Relaxed point defects in BeMgTe2 (Pna21)

Each is one defect in a periodic cell, named by the atoms that it adds and removes. Nearby atoms may have rearranged, and its site needn't be the most stable one. Unless it was free, the lattice is the bulk crystal's, which may come from another functional.

Sb in place of one Te atom (Be12Mg12SbTe23, charge +3), relaxed in r2SCAN+rVV10:
48
Lattice="-7.3069 0 6.9906 0 -8.6081 6.9906 7.3069 8.6081 6.9906" pbc="T T T"
Be -0.757 -1.521 3.717
Te -0.454 -0.846 5.96
Te 3.185 5.104 5.958
Te 2.89 1.217 6.428
Te -0.788 3.128 6.388
Te -0.643 -5.51 6.533
Mg -3.029 -1.09 6.951
Be 0.501 1.169 6.993
Mg 0.707 -3.072 7.086
Be 4.175 3.195 7.101
Sb 0.714 -6.759 8.859
Te -3.986 3.164 9.21
Te -3.275 -5.211 9.447
Te 0.345 0.958 9.445
Te 4.104 3.325 9.557
Te 4.45 7.276 9.642
Te -6.556 -3.051 9.749
Te -2.986 -1.304 9.712
Te 0.793 5.637 9.721
Te 4.373 -1.428 9.813
Te 0.648 -2.858 9.852
Be 2.941 -3.284 10.531
Be -4.248 -3.243 10.511
Be -0.665 -0.984 10.533
Mg 2.984 0.921 10.482
Mg 6.723 3.211 10.473
Be 3.126 5.345 10.486
Mg -0.813 -5.067 10.653
Mg -0.166 3.314 10.662
Mg -3.467 1.035 10.908
Te -4.228 -7.443 12.915
Te -4.118 -3.407 12.92
Te 3.25 5.165 12.922
Te -0.441 7.672 12.92
Te -0.516 -0.842 12.962
Te 2.905 1.227 13.269
Te -0.784 3.066 13.297
Be -6.462 -7.683 13.602
Be -3.192 -5.457 13.816
Mg 0.632 -3.168 13.947
Mg 4.28 -1.125 13.858
Be 0.528 1.104 13.988
Be 4.157 3.193 14.029
Mg 0.669 5.358 13.953
Mg -3.022 -1.124 14.069
Te 0.372 0.877 16.42
Mg 3.007 0.956 17.166
Be -0.581 -1.118 17.479

Sb in place of one Te atom (Be12Mg12SbTe23, charge +2, atomic moments summing to 0.5 μB), loosely relaxed in r2SCAN+rVV10:
48
Lattice="-7.3069 0 6.9906 0 -8.6081 6.9906 7.3069 8.6081 6.9906" pbc="T T T"
Sb 0.09 0.857 2.254
Be -0.236 -1.234 3.777
Te 3.214 5.23 5.974
Te -0.378 -0.951 6.118
Te -0.739 -5.515 6.181
Te -4.443 1.243 6.281
Te 2.889 1.271 6.325
Te -0.781 3.003 6.346
Mg -3.016 -1.033 6.955
Be 4.204 3.241 6.966
Mg 0.713 -3.323 7.055
Be 0.572 1.087 7.101
Te -3.122 -5.152 9.389
Te 4.157 3.438 9.425
Te 0.457 0.942 9.518
Te -3.427 3.321 9.474
Te 4.988 7.888 9.607
Te 4.394 -1.277 9.744
Te -2.937 -1.206 9.743
Te 0.641 5.475 9.694
Te -6.425 -3.093 9.755
Te 0.716 -3.011 9.813
Mg 6.73 3.198 10.424
Mg -4.259 -7.425 10.496
Be -4.095 -3.206 10.512
Be 3.077 -3.201 10.524
Be -0.588 -1.017 10.521
Mg 3.055 1.056 10.464
Mg -0.82 3.192 10.498
Mg -0.646 -5.252 10.625
Mg -4.44 0.964 10.598
Be 2.734 4.882 10.618
Te -4.055 -3.413 12.943
Te 3.212 5.22 12.911
Te -0.461 -0.894 12.953
Te 2.915 1.288 13.235
Te -0.744 3.061 13.274
Be -6.847 -7.534 13.806
Mg 4.341 -1.004 13.821
Mg 0.62 -3.264 13.9
Be 4.229 3.23 13.921
Be -3.161 -5.419 14.018
Mg -3.014 -1.056 13.977
Be 0.566 1.09 13.956
Mg 0.635 5.366 13.954
Te 0.527 0.854 16.399
Be -0.55 -1.109 17.402
Te -0.415 -0.95 19.817

Sb in place of one Te atom (Be12Mg12SbTe23, charge +1, atomic moments summing to 1.1 μB), loosely relaxed in r2SCAN+rVV10:
48
Lattice="-7.3069 0 6.9906 0 -8.6081 6.9906 7.3069 8.6081 6.9906" pbc="T T T"
Te 0.456 0.893 2.419
Be -0.563 -1.095 3.465
Te -0.457 -0.913 5.911
Te 3.226 5.21 5.99
Te -0.764 -5.588 6.23
Te -0.741 3.062 6.25
Te -4.397 1.248 6.254
Te 2.892 1.251 6.254
Mg 0.606 -3.283 6.898
Mg -3.014 -1.07 6.939
Be 0.531 1.065 6.95
Be 4.188 3.198 7.001
Te -3.208 -5.212 9.418
Te 0.417 0.864 9.422
Te -3.281 3.396 9.42
Te 4.062 3.392 9.443
Te -6.58 -3.061 9.74
Sb 0.834 -2.912 9.673
Te -2.898 -1.296 9.729
Te 4.384 7.348 9.75
Te 4.364 -1.232 9.753
Te 0.709 5.543 9.759
Mg -4.294 -7.566 10.472
Mg -0.655 -5.404 10.457
Be -4.224 -3.246 10.459
Mg -4.299 1.021 10.474
Mg 2.985 1.078 10.501
Mg -0.679 3.25 10.488
Mg 6.636 3.246 10.458
Be 3.086 5.38 10.476
Be 3.178 -3.209 10.581
Be -0.62 -1.029 10.594
Te -4.104 -3.416 12.9
Te 3.2 5.197 12.921
Te -0.458 7.692 12.935
Te -0.486 -0.895 12.996
Te -0.761 3.051 13.248
Te 2.88 1.258 13.263
Be -6.758 -7.524 13.947
Be -3.126 -5.387 13.944
Mg 0.633 -3.243 13.976
Mg -3.078 -1.077 13.966
Mg 4.29 -1.03 13.979
Be 0.532 1.096 13.995
Be 4.194 3.22 13.95
Mg 0.636 5.355 13.955
Te 0.429 0.908 16.436
Be -0.537 -1.092 17.49

Sb in place of one Te atom (Be24Mg24SbTe47, charge -1), relaxed in r2SCAN+rVV10:
96
Lattice="-7.3069 -8.6081 -6.9906 -7.3069 8.6081 -6.9906 14.6138 0 -6.9906" pbc="T T T"
Sb 0.395 0.869 -18.554
Be 3.104 -3.223 -17.492
Be -0.532 -1.063 -17.508
Mg -4.259 1.042 -17.512
Mg 2.886 1.042 -17.523
Te 3.202 -3.399 -15.026
Te -7.767 -0.917 -15.021
Te -0.446 -0.919 -15.023
Te 3.217 5.217 -15.024
Te -4.414 1.243 -14.723
Te 2.898 1.25 -14.711
Te -0.764 3.053 -14.708
Be 4.198 -5.387 -13.985
Mg 0.633 -3.247 -14
Mg -3.002 -1.06 -14.004
Mg 4.288 -1.052 -14.009
Mg -10.344 -1.038 -13.97
Be -6.769 1.078 -13.993
Be 0.537 1.08 -13.997
Be -3.109 3.208 -13.988
Be 4.188 3.211 -13.988
Mg 0.643 5.34 -14.005
Te 0.45 -7.712 -11.52
Te -3.216 -5.223 -11.535
Te 4.09 -5.203 -11.525
Te -6.881 0.899 -11.531
Te 0.429 0.895 -11.527
Te 7.739 0.898 -11.531
Te -10.519 3.382 -11.526
Te -3.232 3.384 -11.523
Te 4.082 3.382 -11.522
Te -6.548 -3.062 -11.227
Te 0.744 -3.06 -11.217
Te 8.05 -3.067 -11.21
Te -10.204 -1.251 -11.204
Te -2.91 -1.258 -11.221
Te 4.409 -1.262 -11.224
Te 0.732 5.536 -11.221
Te 8.054 5.519 -11.203
Te 4.387 7.311 -11.206
Mg 6.704 -5.454 -10.53
Mg -7.964 -5.36 -10.507
Mg -0.646 -5.372 -10.505
Be -4.201 -3.231 -10.493
Be 3.103 -3.23 -10.502
Be 10.408 -3.233 -10.504
Be -7.862 -1.104 -10.496
Be -0.555 -1.097 -10.497
Be 6.767 -1.104 -10.499
Mg -4.316 1.041 -10.505
Mg 3.003 1.037 -10.514
Mg 10.311 1.043 -10.497
Mg -7.967 3.246 -10.5
Mg -0.66 3.233 -10.51
Mg 6.659 3.236 -10.501
Be -4.205 5.384 -10.49
Be 3.085 5.372 -10.494
Be -0.549 7.512 -10.493
Te -4.107 -3.402 -8.034
Te 3.21 -3.405 -8.038
Te -7.744 -0.924 -8.033
Te -0.45 -0.921 -8.036
Te 6.867 -0.917 -8.035
Te -4.105 5.218 -8.029
Te 3.201 5.204 -8.029
Te -8.076 -5.56 -7.752
Te -4.414 -7.353 -7.744
Te -0.76 -5.563 -7.731
Te -4.419 1.247 -7.73
Te 2.889 1.241 -7.73
Te 10.206 1.241 -7.718
Te -0.765 3.048 -7.731
Te 6.548 3.041 -7.72
Te -8.064 3.054 -7.722
Be -6.777 -7.537 -6.957
Be -3.119 -5.4 -6.994
Mg -6.683 -3.279 -6.99
Mg 0.642 -3.263 -7.015
Mg -3.023 -1.063 -7.011
Mg 4.297 -1.064 -7.013
Mg 11.638 -1.055 -6.983
Be -6.776 1.08 -7.001
Be 0.533 1.078 -7.005
Be 7.851 1.076 -6.993
Be -3.124 3.219 -7.004
Be 4.19 3.21 -7.003
Mg -6.68 5.377 -6.984
Mg 0.632 5.355 -7.008
Te 0.434 0.902 -4.551
Te -3.223 3.381 -4.547
Te 0.756 -3.068 -4.243
Te -2.908 -1.257 -4.242
Te 4.406 -1.261 -4.237
Be -0.553 -1.104 -3.521
Mg 3.004 1.046 -3.511
Te -0.438 -0.918 -1.084

Sb in place of one Te atom (Be24Mg24SbTe47, atomic moments summing to 0.5 μB), relaxed in r2SCAN+rVV10:
96
Lattice="-7.3069 -8.6081 -6.9906 -7.3069 8.6081 -6.9906 14.6138 0 -6.9906" pbc="T T T"
Sb 0.366 0.832 -18.604
Be 3.114 -3.209 -17.474
Be -0.526 -1.108 -17.47
Mg -4.267 1.048 -17.486
Mg 2.961 1.148 -17.427
Te 3.225 -3.398 -15.01
Te -7.746 -0.907 -15.012
Te -0.43 -0.923 -15.004
Te 3.224 5.221 -15.021
Te -4.403 1.251 -14.708
Te 2.902 1.257 -14.667
Te -0.743 3.052 -14.685
Be 4.22 -5.392 -13.981
Mg 0.654 -3.255 -13.981
Mg -2.995 -1.054 -13.988
Mg 4.312 -1.057 -13.986
Mg -10.319 -1.044 -13.981
Be -6.76 1.088 -13.983
Be 0.542 1.075 -13.966
Be -3.103 3.215 -13.976
Be 4.205 3.232 -13.973
Mg 0.66 5.36 -13.98
Te 0.46 -7.693 -11.516
Te -3.218 -5.213 -11.521
Te 4.199 -5.246 -11.511
Te -6.863 0.917 -11.522
Te 0.447 0.901 -11.51
Te 7.764 0.921 -11.523
Te -10.512 3.415 -11.531
Te -3.207 3.389 -11.517
Te 4.099 3.389 -11.513
Te 0.798 -3.077 -11.205
Te -6.563 -3.032 -11.223
Te 8.094 -3.015 -11.224
Te -2.878 -1.26 -11.212
Te 4.434 -1.258 -11.209
Te -10.257 -1.195 -11.195
Te 8.072 5.53 -11.212
Te 0.765 5.556 -11.205
Te 4.416 7.34 -11.212
Mg -7.937 -5.355 -10.52
Mg -0.644 -5.359 -10.498
Mg 6.813 -5.342 -10.451
Be -4.2 -3.214 -10.492
Be 3.165 -3.247 -10.486
Be 10.44 -3.196 -10.493
Be -7.873 -1.063 -10.489
Be -0.518 -1.104 -10.485
Be 6.783 -1.07 -10.482
Mg -4.287 1.045 -10.498
Mg 3.02 1.043 -10.495
Mg 10.334 1.067 -10.493
Mg -0.636 3.249 -10.497
Mg 6.667 3.244 -10.484
Mg -7.943 3.257 -10.493
Be -4.184 5.391 -10.492
Be 3.115 5.379 -10.478
Be -0.529 7.527 -10.482
Te -4.092 -3.392 -8.035
Te 3.237 -3.4 -8.028
Te -7.738 -0.907 -8.029
Te -0.427 -0.917 -8.029
Te 6.886 -0.908 -8.022
Te -4.084 5.22 -8.031
Te 3.223 5.213 -8.021
Te -4.414 -7.355 -7.718
Te -8.059 -5.552 -7.75
Te -0.756 -5.558 -7.724
Te -4.407 1.262 -7.724
Te 2.906 1.252 -7.721
Te 10.219 1.255 -7.715
Te -8.058 3.059 -7.718
Te -0.749 3.053 -7.723
Te 6.559 3.051 -7.709
Be -6.794 -7.544 -7.033
Be -3.114 -5.389 -7.001
Mg -6.661 -3.257 -7.007
Mg 0.658 -3.26 -7.017
Mg 4.312 -1.051 -7.002
Mg 11.633 -1.05 -7.002
Mg -3.006 -1.047 -7.019
Be -6.76 1.092 -6.994
Be 0.551 1.086 -7.002
Be 7.865 1.088 -6.986
Be -3.105 3.226 -6.998
Be 4.202 3.217 -6.989
Mg -6.658 5.368 -7.004
Mg 0.649 5.359 -7.006
Te 0.454 0.908 -4.546
Te -3.204 3.412 -4.537
Te 0.772 -3.062 -4.245
Te -2.888 -1.237 -4.246
Te 4.427 -1.249 -4.226
Be -0.536 -1.099 -3.539
Mg 3.016 1.048 -3.503
Te -0.437 -0.929 -1.099
